Relaxed point defects in Ta2WC2 (Pnma)

Each is one defect in a periodic cell, named by the atoms that it adds and removes. Nearby atoms may have rearranged, and its site needn't be the most stable one. Unless it was free, the lattice is the bulk crystal's, which may come from another functional.

O in place of one C atom (C31OTa32W16), relaxed in r2SCAN:
80
Lattice="0 6.1499 -5.357 0 0 -10.714 -14.9305 0 -21.4279" pbc="T T T"
Ta -13.521 2.327 -31.756
Ta -13.62 5.376 -31.705
O -14.832 0.769 -30.766
C -14.893 3.814 -30.809
C -12.334 2.298 -29.873
C -12.329 5.382 -29.873
Ta -13.673 3.835 -29.029
Ta -13.582 0.769 -28.904
W -11.208 2.291 -28.055
W -11.22 5.373 -28.035
C -10.065 3.84 -27.194
Ta -13.521 5.361 -26.399
Ta -13.62 2.311 -26.348
Ta -8.737 5.386 -26.344
C -14.893 3.874 -25.452
C -14.888 0.769 -25.448
W -11.172 0.769 -25.358
W -11.19 3.846 -25.375
C -12.329 2.305 -24.516
C -12.334 5.39 -24.516
Ta -13.662 0.769 -23.656
Ta -8.769 0.769 -23.671
Ta -8.766 3.845 -23.667
Ta -13.673 3.852 -23.672
C -7.523 2.306 -22.772
C -7.52 5.379 -22.773
W -11.22 2.314 -22.678
W -11.208 5.396 -22.698
Ta -6.198 3.844 -21.87
C -10.069 0.769 -21.845
C -10.065 3.848 -21.837
Ta -8.737 2.301 -20.987
Ta -8.735 5.379 -20.986
C -4.868 5.386 -21.017
C -7.411 0.769 -20.083
C -7.415 3.842 -20.085
W -11.174 0.769 -20.002
W -11.19 3.842 -20.018
Ta -6.158 2.31 -19.188
Ta -6.163 5.381 -19.189
Ta -8.766 0.769 -18.31
Ta -8.766 3.842 -18.31
W -3.759 2.297 -17.493
W -3.753 5.362 -17.501
C -7.52 2.309 -17.416
C -7.523 5.381 -17.415
C -10.058 0.769 -16.477
Ta -6.194 0.769 -16.517
Ta -6.198 3.844 -16.513
C -4.868 2.302 -15.66
C -4.863 5.381 -15.664
Ta -8.735 2.308 -15.629
W -3.721 0.769 -14.804
W -3.733 3.841 -14.812
C -7.411 0.769 -14.728
C -7.415 3.845 -14.728
Ta -6.163 2.306 -13.832
Ta -1.26 2.298 -13.834
Ta -1.331 5.333 -13.824
Ta -6.158 5.377 -13.831
C -2.603 0.769 -12.985
C -2.601 3.847 -12.984
W -3.753 2.325 -12.144
W -3.759 5.39 -12.136
C -0.057 5.381 -12.059
C -0.053 2.292 -12.031
Ta -6.195 0.769 -11.152
Ta -1.401 0.769 -11.171
Ta -1.308 3.825 -11.133
C -4.863 2.307 -10.307
W -3.698 0.769 -9.483
W -3.733 3.846 -9.455
Ta -1.331 2.354 -8.467
Ta -1.26 5.389 -8.477
C -2.599 0.769 -7.632
C -2.601 3.841 -7.627
C -0.057 2.306 -6.702
C -0.053 5.395 -6.674
Ta -1.308 0.769 -5.806
Ta -1.308 3.863 -5.776
